Relaxed surfaces of NaYS2O8 (C2/m)

Miller indices refer to the conventional cell with roughly a = 8.2 Å, b = 5.5 Å, c = 7.2 Å, beta = 88.0°. A slab's termination, or an adsorbate's site, needn't be the most stable one. Unless it was free, the lattice is the bulk crystal's, which may come from another functional.

A (10-1) slab (4 Na, 32 O, 8 S and 4 Y atoms), relaxed in r2SCAN+rVV10 with the first 16 atoms held:
48
Lattice="5.4155 0 0 0 10.9424 0 0 0 25.733" pbc="T T F"
S 2.708 0.371 10.895
Y 0 2.389 11.497
Na 2.708 7.86 11.497
S 2.708 4.406 12.1
O 2.708 0.536 12.378
O 2.708 5.78 12.521
O 1.496 3.689 12.606
O 3.919 3.689 12.606
O 1.211 8.948 13.127
O 4.204 8.948 13.127
O 0 6.857 13.212
O 0 1.158 13.355
S 0 8.231 13.633
Na 0 4.777 14.236
Y 2.708 10.249 14.236
S 0 1.324 14.838
O 0.955 3.957 7.415
O 5.097 1.95 7.894
O 3.975 4.093 7.854
O 0.631 6.728 7.884
S 5.23 3.364 8.153
Y 2.254 5.281 8.742
Na 5.31 10.845 8.851
S 0.032 7.222 9.158
O 0.009 8.668 9.243
O 4.051 6.696 9.316
O 0.155 3.626 9.616
O 0.934 6.628 10.207
O 1.463 1.022 10.39
O 3.888 1.131 10.389
O 2.776 9.939 10.467
O 2.734 4.227 10.622
O 0.027 8.41 15.111
O 1.18 0.564 15.344
O 4.171 0.673 15.343
O 0.069 2.698 15.266
O 3.642 6.009 15.526
O 2.862 9.011 16.117
O 1.343 5.941 16.417
O 2.717 3.969 16.49
S 2.74 5.415 16.575
Na 2.602 1.792 16.882
Y 4.962 7.356 16.991
S 2.522 9.273 17.58
O 3.339 5.909 17.849
O 2.389 10.687 17.839
O 1.267 8.544 17.879
O 3.663 8.68 18.318

A (001) slab (4 Na, 32 O, 8 S and 4 Y atoms), relaxed in r2SCAN+rVV10 with the first 18 atoms held:
48
Lattice="5.4155 0 0 0 8.2468 0 0 0 29.8354" pbc="T T F"
O 1.496 0.203 12.976
O 3.919 0.203 12.976
O 1.211 4.326 12.976
O 4.204 4.326 12.976
S 2.708 1.075 13.074
S 0 5.198 13.074
O 2.708 1.822 14.302
O 0 5.945 14.302
Na 2.708 4.057 14.918
Na 0 8.18 14.918
O 0 2.168 15.533
O 2.708 6.292 15.533
S 0 2.916 16.761
S 2.708 7.039 16.761
O 1.211 3.788 16.859
O 4.204 3.788 16.859
O 1.496 7.911 16.859
O 3.919 7.911 16.859
Na 0 0.005 7.844
O 2.708 6.642 8.072
O 0 2.202 8.263
S 2.708 7.179 9.41
S 0 2.965 9.495
O 1.202 3.823 9.599
O 4.214 3.823 9.599
O 1.493 8.033 9.616
O 3.922 8.033 9.616
O 2.708 6.186 10.507
O 0 2.077 10.701
Y 2.708 4.079 11.229
Y 0 8.225 11.327
O 2.708 1.932 11.856
O 0 6.063 11.853
O 0 2.059 17.979
O 2.708 6.174 17.982
Y 2.708 4.012 18.508
Y 0 8.158 18.606
O 2.708 1.913 19.134
O 0 6.051 19.329
O 1.506 0.167 20.236
O 3.91 0.167 20.236
O 1.215 4.204 20.22
O 4.201 4.204 20.22
S 2.708 1.026 20.341
S 0 5.059 20.426
O 2.708 1.789 21.572
O 0 5.595 21.763
Na 2.708 3.986 21.991

A (10-1) slab (6 Na, 48 O, 12 S and 6 Y atoms), relaxed in r2SCAN+rVV10 with the first 30 atoms held:
72
Lattice="5.4155 0 0 0 10.9424 0 0 0 31.2104" pbc="T T F"
O 2.708 5.78 12.521
O 1.496 3.689 12.606
O 3.919 3.689 12.606
O 1.211 8.948 13.127
O 4.204 8.948 13.127
O 0 6.857 13.212
O 0 1.158 13.355
S 0 8.231 13.633
Na 0 4.777 14.236
Y 2.708 10.249 14.236
S 0 1.324 14.838
O 0 8.396 15.116
O 1.211 0.606 15.344
O 4.204 0.606 15.344
O 0 2.698 15.26
O 1.496 5.866 15.866
O 3.919 5.866 15.866
O 2.708 3.774 15.95
O 2.708 9.018 16.094
S 2.708 5.148 16.372
Na 2.708 1.695 16.975
Y 0 7.166 16.975
S 2.708 9.183 17.577
O 2.708 5.314 17.855
O 2.708 10.557 17.999
O 1.496 8.466 18.083
O 3.919 8.466 18.083
O 1.211 2.783 18.605
O 4.204 2.783 18.605
O 0 0.692 18.689
O 0.856 3.885 7.29
O 5.067 1.867 7.915
O 3.895 3.981 7.856
O 0.531 6.629 7.859
S 5.182 3.293 8.098
Y 2.137 5.166 8.712
Na 5.269 10.772 8.93
S 5.344 7.128 9.13
O 5.35 8.574 9.224
O 3.941 6.622 9.275
O 0.201 3.624 9.536
O 0.823 6.52 10.183
O 1.445 1.025 10.397
O 3.871 1.127 10.434
O 2.75 9.938 10.493
O 2.738 4.223 10.624
S 2.68 0.371 10.926
Na 2.55 7.783 11.389
Y 5.414 2.435 11.471
S 2.711 4.408 12.101
O 2.657 0.541 12.399
O 5.365 5.931 18.811
S 0.003 2.064 19.109
Y 2.706 4.037 19.739
Na 5.257 9.632 19.822
S 5.388 6.101 20.284
O 0.03 2.249 20.586
O 0.042 7.476 20.717
O 1.163 5.345 20.776
O 4.152 5.447 20.813
O 3.53 10.895 21.028
O 2.909 2.848 21.674
O 1.233 10.792 21.936
O 2.642 8.84 21.986
S 2.637 10.287 22.08
Na 2.561 6.643 22.28
Y 4.845 1.306 22.498
S 2.474 3.179 23.112
O 2.36 4.605 23.296
O 1.187 2.49 23.354
O 3.239 10.785 23.351
O 3.563 2.587 23.921
